Relaxed point defects in MgZnSiO4 (Imma)

Each is one defect in a periodic cell, named by the atoms that it adds and removes. Nearby atoms may have rearranged, and its site needn't be the most stable one. Unless it was free, the lattice is the bulk crystal's, which may come from another functional.

Zn in place of one O atom (Mg16O63Si16Zn17, charge -1, atomic moments summing to 0.8 μB), loosely relaxed in r2SCAN:
112
Lattice="-5.6906 0 -8.3388 -5.6906 0 8.3388 0 11.5079 0" pbc="T T T"
Mg -5.697 8.63 -8.031
O -5.719 6.151 -6.332
O -5.709 11.146 -6.299
O -5.688 8.64 -5.926
Zn -5.606 2.949 -5.709
Si -5.699 7.179 -5.123
Si -5.697 10.09 -5.109
Mg -8.522 0.005 -4.152
Mg -2.878 0.014 -4.153
Mg -8.515 5.738 -4.162
Mg -2.894 5.722 -4.168
O -7.064 7.168 -4.217
O -4.331 7.156 -4.222
O -7.065 10.089 -4.209
O -4.327 10.096 -4.211
O -7.078 1.401 -3.888
O -4.319 1.424 -3.89
Mg -8.507 2.869 -3.939
Mg -2.868 2.866 -3.925
O -7.077 4.325 -3.881
O -4.338 4.289 -3.904
Si -5.696 1.375 -3.043
Si -5.701 4.36 -3.035
O -8.541 8.632 -2.385
O -2.851 8.629 -2.388
O -5.701 2.866 -2.213
O -2.862 5.626 -2.059
O -8.522 5.651 -2.065
Zn -7.109 7.214 -2.076
Zn -4.273 7.209 -2.068
Zn -1.433 7.211 -2.097
Zn -9.961 10.049 -2.078
Zn -7.112 10.05 -2.069
Zn -1.428 10.048 -2.083
Zn -4.269 10.052 -2.061
O -8.534 0.104 -2.045
O -5.689 0.097 -2.015
O -2.846 0.118 -2.035
O -5.687 5.646 -2.019
O -8.504 2.871 -1.845
O -2.865 2.872 -1.822
O -5.691 8.632 -1.76
Si -8.512 1.387 -1.025
Si -2.858 1.389 -0.999
Si -8.503 4.366 -1.049
Si -2.868 4.362 -1.017
O -9.917 1.419 -0.2
O -1.463 1.426 -0.155
Mg -5.695 2.873 -0.197
O -9.918 4.347 -0.246
O -1.467 4.341 -0.184
O -7.177 1.405 -0.087
O -4.207 1.405 -0.077
O -7.179 4.347 -0.095
O -4.208 4.346 -0.083
Mg -5.694 5.762 0.04
O -1.512 7.185 0.044
Mg -5.693 11.499 0.04
Mg -0.01 11.494 -0.008
O -9.881 7.182 0.053
O -7.156 7.187 0.104
O -4.231 7.183 0.112
O -9.89 10.085 0.065
O -7.161 10.081 0.114
O -4.224 10.083 0.121
O -1.5 10.082 0.06
Mg -5.691 8.633 0.268
Si -8.534 7.168 0.97
Si -2.849 7.163 0.975
Si -8.541 10.106 0.98
Si -2.841 10.111 0.986
O -5.678 2.876 1.793
Zn -9.87 4.445 1.808
O -8.554 8.633 1.822
O -2.828 8.633 1.824
Zn -9.924 1.332 1.895
Zn -1.422 4.45 1.921
Zn -1.383 1.354 1.992
O -8.525 5.929 2.044
O -2.851 5.922 2.049
Zn -7.09 1.446 2.127
Zn -4.251 1.45 2.099
Zn -7.088 4.29 2.136
Zn -4.251 4.293 2.102
O -5.694 5.889 2.133
O -8.538 11.343 2.056
O -5.694 11.365 2.136
O -2.838 11.352 2.059
O -8.432 2.862 2.4
O -2.911 2.866 2.394
O -5.697 8.627 2.365
Si -5.698 7.142 3.198
Si -5.697 10.111 3.2
Mg -8.552 8.626 3.922
Mg -2.845 8.628 3.924
O -7.075 7.161 4.077
O -4.322 7.165 4.079
O -7.072 10.09 4.081
O -4.322 10.089 4.081
O -7.062 1.398 4.289
O -4.322 1.403 4.284
O -7.067 4.345 4.283
O -4.323 4.344 4.279
Si -5.691 1.382 5.169
Si -5.693 4.369 5.163
O -5.694 2.877 5.982
O -5.694 0.121 6.221
O -5.699 5.638 6.204
Zn -4.267 7.214 6.25
O -5.694 8.629 6.576
Mg -5.688 2.881 8.065
Mg -5.701 5.779 8.307

Zn in place of one Si atom (Mg16O64Si15Zn17, charge -2), loosely relaxed in r2SCAN:
112
Lattice="-5.6906 0 -8.3388 -5.6906 0 8.3388 0 11.5079 0" pbc="T T T"
Mg -5.691 0.014 -8.31
Mg -5.691 5.75 -8.333
Mg -5.691 8.636 -8.079
O -5.691 2.907 -6.584
O -5.691 11.333 -6.251
Zn -7.102 1.469 -6.178
Zn -4.28 1.469 -6.177
Zn -7.11 4.295 -6.233
Zn -4.272 4.295 -6.233
O -5.691 5.911 -6.238
O -5.691 8.626 -5.995
Si -5.691 7.149 -5.162
Si -5.691 10.123 -5.156
O -7.062 7.18 -4.275
O -4.32 7.18 -4.275
O -7.067 10.068 -4.285
O -4.314 10.068 -4.285
O -7.269 1.422 -4.243
O -4.113 1.423 -4.243
Mg -8.53 5.752 -4.176
Mg -2.852 5.751 -4.176
O -7.052 4.378 -4.095
O -4.331 4.379 -4.095
Mg -8.519 2.871 -3.941
Mg -2.863 2.871 -3.941
Zn -5.691 1.3 -3.169
Si -5.691 4.373 -3.156
O -8.541 8.634 -2.393
O -2.841 8.634 -2.393
O -5.69 3.063 -2.228
O -8.541 5.617 -2.057
O -2.841 5.617 -2.057
O -5.691 5.696 -2.147
Zn -9.958 7.212 -2.082
Zn -7.117 7.197 -2.095
Zn -4.265 7.197 -2.094
Zn -1.424 7.212 -2.082
Zn -7.096 10.024 -2.08
Zn -4.286 10.024 -2.08
Zn -9.952 10.077 -2.074
Zn -1.43 10.077 -2.074
O -8.575 0.148 -2.044
O -2.806 0.148 -2.044
O -5.691 11.333 -1.936
O -8.555 2.882 -1.804
O -2.827 2.882 -1.804
O -5.691 8.525 -1.76
Si -8.536 1.392 -0.981
Si -2.846 1.392 -0.98
Si -8.532 4.365 -0.987
Si -2.85 4.365 -0.987
Mg -5.691 2.869 -0.29
O -9.903 1.422 -0.073
O -7.172 1.404 -0.086
O -4.21 1.404 -0.086
O -1.479 1.421 -0.074
O -9.908 4.355 -0.107
O -7.174 4.369 -0.085
O -4.207 4.369 -0.085
O -1.473 4.355 -0.107
Mg -5.691 5.76 -0.047
Mg -5.691 11.466 0.011
O -9.908 7.171 0.084
O -7.178 7.158 0.112
O -4.204 7.158 0.112
O -1.474 7.171 0.084
O -7.17 10.031 0.122
O -4.212 10.031 0.123
O -9.906 10.082 0.088
O -1.476 10.082 0.088
Mg -5.691 8.61 0.25
Si -8.545 7.143 0.992
Si -2.838 7.143 0.991
Si -8.536 10.101 0.987
Si -2.846 10.101 0.987
O -5.691 2.874 1.751
O -8.564 8.618 1.827
O -2.818 8.618 1.827
O -8.511 11.345 2.035
O -2.871 11.344 2.035
Zn -7.133 1.464 2.073
Zn -4.249 1.464 2.074
Zn -7.099 4.319 2.061
Zn -4.283 4.319 2.061
O -8.548 5.909 2.062
O -5.691 5.901 2.12
O -2.834 5.909 2.062
O -5.691 11.358 2.119
O -8.49 2.954 2.331
O -2.892 2.953 2.331
O -5.691 8.626 2.362
Si -5.691 7.146 3.189
Si -5.691 10.12 3.185
Mg -8.545 8.636 3.911
Mg -2.838 8.636 3.911
O -7.059 7.171 4.082
O -4.323 7.171 4.082
O -7.055 10.085 4.083
O -4.327 10.085 4.083
Mg -8.527 0.005 4.163
Mg -2.855 0.005 4.164
O -7.035 1.424 4.242
O -4.347 1.424 4.242
O -7.059 4.35 4.272
O -4.322 4.35 4.272
Si -5.691 1.4 5.146
Si -5.691 4.368 5.155
O -5.691 2.886 5.992
O -5.691 0.16 6.229
O -5.691 5.622 6.223
O -5.691 8.639 6.559
Mg -5.691 2.877 8.091

Zn in place of one Si atom (Mg16O64Si15Zn17, charge -1, atomic moments summing to 0.9 μB), relaxed in r2SCAN:
112
Lattice="-5.6906 0 -8.3388 -5.6906 0 8.3388 0 11.5079 0" pbc="T T T"
Mg -5.691 0.008 -8.311
Mg -5.691 5.749 -8.334
Mg -5.691 8.634 -8.08
O -5.691 2.904 -6.582
Zn -7.105 1.467 -6.194
Zn -4.277 1.466 -6.194
Zn -7.107 4.301 -6.234
Zn -4.276 4.301 -6.233
O -5.691 5.912 -6.233
O -5.691 11.337 -6.243
O -5.691 8.629 -5.99
Si -5.691 7.152 -5.155
Si -5.691 10.121 -5.15
O -7.257 1.432 -4.253
O -4.126 1.432 -4.253
O -7.065 7.181 -4.27
O -4.317 7.18 -4.27
O -7.065 10.078 -4.27
O -4.316 10.078 -4.27
Mg -8.53 5.752 -4.175
Mg -2.852 5.752 -4.174
O -7.055 4.374 -4.098
O -4.327 4.373 -4.098
Mg -8.527 2.878 -3.929
Mg -2.855 2.877 -3.927
Zn -5.692 1.305 -3.172
Si -5.691 4.374 -3.164
O -8.532 8.637 -2.383
O -2.849 8.636 -2.382
O -5.691 3.059 -2.235
O -8.538 5.617 -2.053
O -2.844 5.617 -2.053
O -5.691 5.694 -2.145
Zn -9.959 7.204 -2.082
Zn -7.115 7.188 -2.096
Zn -4.267 7.188 -2.096
Zn -1.423 7.204 -2.082
Zn -7.113 10.025 -2.077
Zn -4.268 10.025 -2.076
Zn -9.958 10.078 -2.08
Zn -1.423 10.078 -2.08
O -8.548 0.139 -2.042
O -2.834 0.14 -2.041
O -5.691 11.339 -1.949
O -8.548 2.879 -1.801
O -2.835 2.879 -1.801
O -5.691 8.551 -1.775
Si -8.532 1.392 -0.975
Si -2.85 1.393 -0.975
Si -8.535 4.363 -0.982
Si -2.847 4.363 -0.981
Mg -5.691 2.875 -0.289
O -9.9 1.415 -0.072
O -7.165 1.403 -0.084
O -4.218 1.403 -0.083
O -1.482 1.415 -0.071
O -9.909 4.351 -0.098
O -7.175 4.366 -0.081
O -4.208 4.366 -0.081
O -1.473 4.351 -0.098
Mg -5.691 5.756 -0.041
Mg -5.691 11.468 0.024
O -9.907 7.171 0.078
O -7.174 7.161 0.102
O -4.208 7.161 0.102
O -1.475 7.171 0.078
O -7.17 10.038 0.109
O -4.212 10.037 0.109
O -9.905 10.082 0.079
O -1.477 10.081 0.079
Mg -5.691 8.611 0.257
Si -8.544 7.142 0.984
Si -2.838 7.143 0.984
Si -8.538 10.102 0.981
Si -2.844 10.102 0.981
O -5.692 2.887 1.77
O -8.556 8.619 1.819
O -2.825 8.619 1.819
O -8.511 11.347 2.032
O -2.871 11.347 2.032
Zn -7.124 1.455 2.078
Zn -4.257 1.457 2.078
Zn -7.104 4.33 2.065
Zn -4.279 4.331 2.065
O -8.542 5.905 2.058
O -5.691 5.903 2.124
O -2.839 5.906 2.058
O -5.691 11.359 2.125
O -8.488 2.94 2.332
O -2.896 2.942 2.33
O -5.691 8.628 2.366
Si -5.691 7.149 3.197
Si -5.691 10.118 3.192
Mg -8.546 8.636 3.906
Mg -2.836 8.636 3.905
O -7.062 7.174 4.087
O -4.32 7.174 4.087
O -7.057 10.084 4.089
O -4.325 10.084 4.089
Mg -8.526 0.004 4.157
Mg -2.856 0.004 4.156
O -7.039 1.42 4.244
O -4.344 1.42 4.243
O -7.058 4.35 4.265
O -4.324 4.35 4.265
Si -5.691 1.4 5.148
Si -5.691 4.366 5.155
O -5.691 2.884 5.987
O -5.691 0.153 6.227
O -5.691 5.622 6.22
O -5.691 8.634 6.546
Mg -5.691 2.876 8.083

Si in place of one O atom (Mg16O63Si17Zn16, charge +2), loosely relaxed in r2SCAN:
112
Lattice="-5.6906 0 -8.3388 -5.6906 0 8.3388 0 11.5079 0" pbc="T T T"
Mg -5.691 8.643 -8.068
O -5.702 6.138 -6.391
Zn -7.076 1.373 -6.199
Zn -4.29 1.363 -6.22
O -5.689 11.347 -6.202
O -5.691 8.69 -5.955
Si -5.659 3.308 -5.334
Si -5.692 7.2 -5.174
Si -5.69 10.131 -5.1
O -7.054 7.12 -4.268
O -4.33 7.115 -4.27
O -7.06 10.095 -4.215
O -4.321 10.095 -4.214
O -6.898 4.125 -4.111
O -4.468 4.119 -4.097
Mg -8.546 11.47 -4.114
Mg -2.836 11.47 -4.113
O -7.079 1.36 -3.899
O -4.301 1.363 -3.894
Mg -8.559 2.818 -3.912
Mg -2.813 2.815 -3.907
Si -5.69 1.306 -3.039
Si -5.69 4.288 -2.976
O -8.536 8.624 -2.408
O -2.847 8.624 -2.409
O -5.695 2.818 -2.198
O -8.461 5.538 -2.166
O -2.917 5.539 -2.162
O -5.69 5.588 -2.061
Zn -7.12 7.225 -2.096
Zn -4.261 7.224 -2.094
Zn -1.416 10.048 -2.076
O -8.583 0.128 -1.983
O -5.692 0.069 -1.99
O -2.796 0.128 -1.982
Zn -7.127 10.036 -2.037
Zn -4.254 10.037 -2.035
O -8.536 2.842 -1.822
O -2.842 2.842 -1.818
O -5.69 8.614 -1.784
Si -8.51 4.345 -1.054
Si -2.871 4.345 -1.051
Si -8.558 1.384 -0.937
Si -2.821 1.384 -0.935
Mg -5.69 2.844 -0.172
O -9.948 4.355 -0.248
O -1.436 4.354 -0.236
O -7.192 4.326 -0.086
O -4.191 4.326 -0.085
O -7.196 1.411 -0.032
O -4.184 1.411 -0.03
O -9.947 1.49 -0.035
O -1.434 1.489 -0.031
Mg -5.691 5.765 0.029
O -9.863 7.176 -0.009
O -1.522 7.18 -0.012
O -7.151 7.172 0.06
O -4.231 7.173 0.062
O -9.914 10.118 0.094
O -7.175 10.087 0.114
O -4.205 10.088 0.115
O -1.467 10.116 0.094
Mg -5.69 11.481 0.06
Mg -5.69 8.633 0.25
Si -8.526 7.183 0.926
Si -2.857 7.183 0.927
Si -8.549 10.124 0.99
Si -2.831 10.126 0.991
Zn -1.481 4.543 1.72
Zn -9.9 4.559 1.702
O -5.691 2.862 1.829
O -8.559 8.629 1.8
O -2.822 8.63 1.801
O -8.526 5.923 2
O -2.855 5.923 2.002
Zn -7.133 1.423 2.091
Zn -4.241 1.426 2.089
Zn -7.118 4.281 2.077
Zn -4.267 4.285 2.078
O -5.692 5.88 2.104
O -8.555 11.368 2.074
O -5.69 11.359 2.132
O -2.822 11.371 2.075
O -5.691 8.627 2.341
O -8.676 2.918 2.367
O -2.704 2.925 2.363
Si -5.693 7.144 3.158
Si -5.691 10.103 3.191
Mg -8.548 8.628 3.899
Mg -2.836 8.63 3.9
O -7.067 7.159 4.048
O -4.318 7.159 4.048
Mg -8.535 5.753 4.105
Mg -2.848 5.757 4.104
O -7.058 10.077 4.087
O -4.324 10.078 4.086
O -7.067 1.395 4.206
O -4.311 1.398 4.206
O -7.083 4.321 4.186
O -4.297 4.322 4.188
Si -5.689 1.375 5.091
Si -5.691 4.375 5.053
O -5.689 2.888 5.869
O -5.691 5.632 6.107
O -5.688 0.19 6.213
Zn -7.116 7.239 6.172
Zn -4.266 7.238 6.173
Zn -4.274 10.048 6.263
O -5.69 8.64 6.558
Mg -5.693 2.883 7.851
Mg -5.696 5.845 8.16
Mg -5.693 0.005 8.33

Si in place of one O atom (Mg16O63Si17Zn16, charge +4), loosely relaxed in r2SCAN:
112
Lattice="-5.6906 0 -8.3388 -5.6906 0 8.3388 0 11.5079 0" pbc="T T T"
Mg -5.698 8.64 -8.072
O -5.716 2.898 -6.513
Zn -4.275 1.449 -6.255
Zn -7.004 1.39 -6.21
Zn -4.275 4.321 -6.244
Zn -7.021 4.415 -6.235
O -5.673 5.938 -6.22
O -5.692 11.35 -6.209
O -5.693 8.647 -5.964
Si -5.682 7.174 -5.134
Si -5.688 10.115 -5.125
Mg -2.85 5.79 -4.174
O -7.036 7.185 -4.219
O -4.327 7.179 -4.225
O -7.057 10.103 -4.225
O -4.345 10.119 -4.2
Mg -2.845 11.489 -4.153
O -7.047 1.443 -4.106
O -4.289 1.431 -4.134
O -7.045 4.329 -4.121
O -4.284 4.347 -4.132
Mg -8.449 5.802 -4.051
Mg -8.467 11.476 -4.077
Mg -2.789 2.882 -3.998
Mg -8.474 2.886 -3.806
Si -5.644 1.408 -3.227
Si -5.65 4.393 -3.239
O -5.645 2.903 -2.42
O -8.567 8.613 -2.424
O -2.872 8.67 -2.353
O -8.557 0.127 -2.058
O -5.66 5.565 -2.097
O -2.834 5.678 -2.098
Zn -4.291 7.266 -2.105
Zn -7.146 10.001 -2.067
Zn -4.286 10.093 -2.072
Zn -1.435 10.051 -2.058
O -2.849 0.237 -2.022
O -5.653 0.29 -2.026
O -2.667 2.949 -1.958
O -8.51 5.598 -2.02
Zn -7.119 7.248 -2.039
O -8.453 2.869 -1.726
O -5.694 8.662 -1.735
Si -2.676 4.42 -1.129
Si -8.625 1.33 -0.967
Si -2.62 1.501 -1.048
Si -8.561 4.397 -0.931
Mg -6.239 2.81 -0.571
O -9.951 1.417 -0.061
O -1.308 1.446 -0.108
O -4.05 4.156 -0.122
O -1.425 4.352 -0.112
O -7.296 1.294 -0.028
O -9.908 4.353 -0.042
O -7.185 4.373 -0.004
Mg -11.361 5.802 -0.003
Mg -5.701 5.77 -0.033
Mg -5.852 11.421 0.021
Mg -11.354 11.476 0.001
O -4.22 7.124 0.106
O -9.9 7.182 0.069
O -7.169 7.155 0.104
O -1.474 7.186 0.078
O -7.23 10.03 0.073
O -9.926 10.084 0.075
O -1.489 10.13 0.079
O -4.242 10.229 0.101
Mg -5.701 8.619 0.285
Si -3.774 2.664 0.649
Si -8.551 7.164 0.983
Si -2.832 7.186 0.967
Si -8.582 10.084 0.991
Si -2.851 10.159 0.959
O -5.283 2.302 1.163
O -8.562 8.623 1.834
O -2.874 8.679 1.785
O -2.841 11.451 2.026
Zn -7.238 1.323 2.052
O -2.981 2.982 2.059
Zn -7.225 4.433 2.081
O -5.731 5.848 2.113
O -8.567 5.925 2.067
O -2.79 5.944 2.065
O -5.85 11.223 2.105
O -8.597 11.325 2.073
O -8.424 2.884 2.319
Zn -4.237 4.67 2.382
O -5.72 8.571 2.37
Zn -4.464 0.963 2.467
Si -5.717 7.124 3.22
Si -5.755 10.017 3.23
Mg -8.576 8.636 3.938
Mg -2.852 8.625 3.89
O -4.337 10.123 4.033
O -4.324 7.107 4.061
O -7.074 7.158 4.103
O -7.095 10.054 4.136
O -6.984 1.41 4.19
O -6.983 4.34 4.201
O -4.256 1.454 4.3
O -4.246 4.304 4.292
Si -5.674 1.392 5.173
Si -5.658 4.36 5.163
O -5.638 2.876 5.984
O -5.683 0.139 6.207
O -5.673 5.598 6.22
Zn -7.115 7.27 6.249
Zn -4.285 7.218 6.272
Zn -4.289 10.023 6.256
O -5.699 8.637 6.559
Mg -5.628 2.907 8.11

Si in place of one O atom (Mg16O63Si17Zn16, charge -2), loosely relaxed in r2SCAN:
112
Lattice="-5.6906 0 -8.3388 -5.6906 0 8.3388 0 11.5079 0" pbc="T T T"
Mg -5.69 8.631 -8.051
O -5.691 6.062 -6.308
O -5.688 11.21 -6.299
O -5.69 8.634 -5.976
Si -5.691 2.898 -5.692
Si -5.69 7.165 -5.162
Si -5.689 10.099 -5.156
O -7.061 7.189 -4.263
O -4.319 7.188 -4.263
O -7.061 10.074 -4.26
O -4.318 10.073 -4.259
Mg -8.487 2.876 -3.943
Mg -2.894 2.876 -3.943
O -7.171 1.327 -3.83
O -4.209 1.326 -3.831
O -7.18 4.423 -3.813
O -4.201 4.424 -3.814
Si -5.69 1.415 -3.166
Si -5.69 4.333 -3.17
O -8.534 8.632 -2.401
O -2.846 8.632 -2.401
O -5.689 2.873 -2.279
O -5.69 0.106 -2.084
O -5.69 5.646 -2.086
Zn -9.954 7.214 -2.079
Zn -7.094 7.193 -2.121
Zn -4.286 7.192 -2.121
Zn -1.426 7.214 -2.079
Zn -1.426 10.05 -2.076
Zn -9.954 10.05 -2.077
Zn -7.096 10.068 -2.116
Zn -4.284 10.068 -2.116
O -8.562 0.07 -2.027
O -2.819 0.07 -2.027
O -8.561 5.69 -2.031
O -2.818 5.69 -2.031
O -8.526 2.875 -1.845
O -2.855 2.875 -1.845
O -5.69 8.631 -1.784
Si -8.511 4.374 -1.055
Si -2.869 4.374 -1.054
Si -8.516 1.382 -1.045
Si -2.866 1.382 -1.045
Mg -5.69 2.877 -0.272
O -9.906 1.403 -0.191
O -1.475 1.403 -0.193
O -9.904 4.354 -0.206
O -1.476 4.354 -0.206
O -7.172 1.402 -0.119
O -4.209 1.403 -0.119
O -7.171 4.352 -0.123
O -4.208 4.352 -0.123
Mg -5.69 5.755 -0.035
Mg -5.69 11.507 -0.033
Mg 0 11.497 0.002
O -9.889 7.192 0.069
O -7.156 7.181 0.1
O -4.224 7.182 0.099
O -1.491 7.192 0.068
O -9.891 10.072 0.071
O -7.157 10.081 0.101
O -4.223 10.081 0.101
O -1.489 10.073 0.072
Mg -5.69 8.631 0.238
Si -8.533 7.152 0.969
Si -2.848 7.153 0.968
Si -8.534 10.109 0.971
Si -2.846 10.111 0.971
O -5.691 2.876 1.721
O -8.538 8.63 1.812
O -2.842 8.631 1.812
Zn -9.887 1.428 1.898
Zn -1.502 1.44 1.891
Zn -9.86 4.311 1.864
Zn -1.517 4.32 1.866
O -8.531 5.898 2.03
O -2.849 5.9 2.03
O -8.534 11.36 2.035
O -2.846 11.362 2.033
Zn -7.078 1.445 2.096
Zn -4.308 1.444 2.1
Zn -7.072 4.303 2.105
Zn -4.307 4.303 2.101
O -5.69 5.897 2.106
O -5.691 11.363 2.107
O -5.69 8.631 2.338
O -8.361 2.872 2.399
O -3.022 2.87 2.399
Si -5.69 7.149 3.171
Si -5.69 10.111 3.173
Mg -8.547 8.63 3.911
Mg -2.833 8.631 3.91
O -7.06 7.18 4.053
O -4.32 7.18 4.053
O -7.059 10.081 4.056
O -4.32 10.082 4.055
Mg -8.533 5.763 4.166
Mg -2.847 5.763 4.166
Mg -8.531 11.497 4.17
Mg -2.848 11.499 4.169
O -7.051 1.395 4.284
O -4.33 1.394 4.285
O -7.05 4.359 4.282
O -4.329 4.359 4.282
Si -5.691 1.384 5.175
Si -5.69 4.371 5.173
O -5.691 2.878 5.991
O -5.69 0.115 6.22
O -5.69 5.642 6.215
O -5.69 8.632 6.562
Mg -5.69 2.878 8.107
Mg -5.689 5.768 8.338

Si in place of one O atom (Mg16O63Si17Zn16, charge +3, atomic moments summing to 0.6 μB), loosely relaxed in r2SCAN:
112
Lattice="-5.6906 0 -8.3388 -5.6906 0 8.3388 0 11.5079 0" pbc="T T T"
Mg -5.698 8.623 -8.05
O -5.718 2.918 -6.511
Zn -4.273 1.457 -6.255
Zn -7.011 1.39 -6.233
Zn -7.073 4.404 -6.246
O -5.691 5.933 -6.217
O -5.685 11.354 -6.202
O -5.692 8.653 -5.954
Si -5.691 7.171 -5.136
Si -5.686 10.122 -5.113
O -7.06 7.181 -4.241
O -4.332 7.183 -4.232
O -7.049 10.103 -4.21
O -4.341 10.124 -4.19
O -7.046 1.447 -4.11
O -4.291 1.438 -4.128
O -7.059 4.338 -4.131
O -4.291 4.361 -4.132
Mg -8.504 5.801 -4.118
Mg -8.455 11.482 -4.066
Mg -2.845 11.506 -4.141
Mg -2.792 2.899 -4.015
Mg -8.486 2.899 -3.835
Si -5.649 1.416 -3.226
Si -5.662 4.403 -3.248
O -5.659 2.912 -2.43
O -8.554 8.634 -2.398
O -2.884 8.676 -2.328
O -8.557 0.133 -2.053
O -5.673 5.581 -2.108
O -2.838 5.683 -2.102
Zn -9.967 7.222 -2.056
Zn -7.12 7.243 -2.059
Zn -4.296 7.262 -2.093
Zn -1.433 7.271 -2.07
O -2.823 0.232 -2.025
O -5.654 0.294 -2.03
O -2.605 2.947 -2.015
O -8.531 5.612 -2.049
Zn -7.137 10.028 -2.021
Zn -4.288 10.107 -2.043
Zn -1.442 10.054 -2.031
O -8.486 2.875 -1.757
O -5.697 8.669 -1.733
Si -2.68 4.401 -1.164
Si -2.548 1.512 -1.072
Si -8.638 1.348 -0.975
Si -8.573 4.404 -0.964
Mg -6.212 2.819 -0.563
O -4.061 4.095 -0.194
O -9.956 1.415 -0.059
O -1.233 1.414 -0.137
O -1.444 4.334 -0.12
O -9.913 4.357 -0.06
O -7.198 4.38 -0.056
O -7.335 1.33 -0.024
Mg -11.369 5.791 0.004
Mg -5.719 5.773 -0.002
Mg -11.33 11.453 0.011
Mg -5.803 0.002 0.063
O -4.227 7.122 0.083
O -9.903 7.172 0.095
O -7.183 7.177 0.074
O -1.492 7.156 0.109
O -9.904 10.07 0.09
O -7.195 10.074 0.104
O -1.483 10.103 0.104
O -4.24 10.218 0.124
Mg -5.701 8.635 0.301
Si -3.711 2.611 0.571
O -5.131 1.872 0.817
Si -8.538 7.149 0.991
Si -2.866 7.134 0.986
Si -8.558 10.087 1.007
Si -2.85 10.125 0.981
O -8.545 8.616 1.846
O -2.887 8.635 1.802
O -2.98 2.846 2.031
Zn -7.226 1.348 2.051
Zn -9.945 4.335 2.084
Zn -7.085 4.36 2.084
O -8.533 5.891 2.057
O -2.885 5.859 2.055
O -5.762 6.048 2.102
O -8.59 11.325 2.09
O -2.821 11.395 2.057
O -5.858 11.275 2.17
O -8.443 2.885 2.317
Zn -4.503 4.557 2.357
O -5.724 8.654 2.406
Zn -4.413 0.986 2.46
Si -5.726 7.207 3.25
Si -5.759 10.074 3.276
Mg -2.852 8.642 3.915
Mg -8.581 8.652 3.963
Mg -8.525 5.8 4.145
O -7.083 7.212 4.142
O -4.336 7.168 4.103
O -4.336 10.145 4.077
O -6.984 1.428 4.203
O -6.999 4.371 4.237
O -7.1 10.076 4.183
O -4.251 1.463 4.301
O -4.256 4.331 4.302
Si -5.666 1.404 5.173
Si -5.662 4.376 5.176
O -5.625 2.886 5.987
O -5.669 0.14 6.198
O -5.682 5.608 6.241
Zn -4.288 10.026 6.262
O -5.7 8.636 6.589
Mg -5.616 2.906 8.114

Si in place of one O atom (Mg16O63Si17Zn16, charge +1, atomic moments summing to 0.7 μB), loosely relaxed in r2SCAN:
112
Lattice="-5.6906 0 -8.3388 -5.6906 0 8.3388 0 11.5079 0" pbc="T T T"
Mg -5.702 8.636 -8.061
O -5.771 6.111 -6.352
O -5.696 11.314 -6.221
Zn -7.028 1.439 -6.148
O -5.687 8.676 -5.956
Si -5.376 3.243 -5.636
Si -5.72 7.185 -5.168
Si -5.693 10.121 -5.111
O -4.346 7.115 -4.268
O -4.583 4.074 -4.178
O -7.074 7.172 -4.247
O -7.061 10.095 -4.222
O -4.322 10.092 -4.221
Mg -8.541 11.484 -4.136
Mg -2.837 11.475 -4.117
O -7.063 1.371 -3.958
O -4.286 1.367 -3.896
Mg -2.813 2.805 -3.891
Mg -8.563 2.85 -3.94
O -7.163 4.304 -3.938
Si -5.69 1.333 -3.071
Si -5.815 4.301 -3.059
O -8.546 8.645 -2.392
O -2.852 8.615 -2.406
O -5.726 2.832 -2.241
O -2.917 5.532 -2.146
O -5.672 5.582 -2.09
O -8.516 5.658 -2.114
Zn -7.109 7.236 -2.113
Zn -4.27 7.205 -2.093
Zn -7.122 10.045 -2.061
Zn -1.419 10.04 -2.073
O -8.562 0.132 -2.016
O -5.693 0.083 -2.024
O -2.795 0.122 -1.983
Zn -4.255 10.041 -2.045
O -8.525 2.853 -1.859
O -2.843 2.847 -1.808
O -5.685 8.622 -1.782
Si -8.503 4.369 -1.118
Si -8.539 1.396 -0.979
Si -2.874 4.345 -1.021
Si -2.819 1.383 -0.936
O -9.948 4.359 -0.345
Mg -5.699 2.858 -0.206
O -1.47 4.346 -0.157
O -7.186 1.413 -0.063
O -4.195 1.406 -0.056
O -9.928 1.477 -0.087
O -7.208 4.34 -0.122
O -4.212 4.331 -0.083
Mg -0.015 0.002 0.001
O -1.435 1.478 -0.035
Mg -5.703 5.76 0.004
O -9.886 7.178 0.037
O -1.533 7.183 0.002
Mg -5.689 11.492 0.034
O -7.156 7.187 0.06
O -4.237 7.169 0.074
O -9.91 10.114 0.092
O -7.168 10.09 0.102
O -4.208 10.089 0.113
O -1.475 10.103 0.09
Mg -5.686 8.633 0.25
Si -8.525 7.19 0.933
Si -2.862 7.169 0.947
Si -8.541 10.118 0.978
Si -2.833 10.122 0.995
Zn -9.613 4.429 1.544
O -5.659 2.862 1.797
O -8.548 8.636 1.804
O -2.833 8.627 1.809
Zn -1.471 4.49 1.905
Zn -9.915 1.314 2.034
O -8.502 5.938 2.008
O -2.874 5.917 2.024
Zn -7.075 1.414 2.103
Zn -4.215 1.427 2.076
Zn -4.237 4.284 2.066
O -5.696 5.891 2.105
O -8.538 11.353 2.068
O -5.689 11.357 2.124
O -2.82 11.366 2.071
Zn -7.003 4.287 2.162
O -5.7 8.627 2.345
O -8.455 2.872 2.392
O -2.797 2.874 2.363
Si -5.703 7.147 3.172
Si -5.695 10.105 3.19
Mg -8.558 8.621 3.905
Mg -2.85 8.636 3.914
O -7.083 7.153 4.05
Mg -8.574 5.743 4.102
Mg -2.866 5.767 4.147
O -4.337 7.174 4.065
O -7.061 10.073 4.085
O -4.328 10.086 4.082
O -7.055 1.378 4.245
O -4.314 1.399 4.236
O -7.105 4.331 4.241
O -4.347 4.344 4.217
Si -5.681 1.372 5.124
Si -5.712 4.381 5.109
O -5.706 2.883 5.911
O -5.682 0.167 6.23
O -5.731 5.638 6.159
Zn -7.126 7.216 6.199
Zn -4.276 7.234 6.218
Zn -4.276 10.055 6.265
O -5.696 8.638 6.565
Mg -5.701 2.894 7.904
Mg -5.721 5.815 8.267
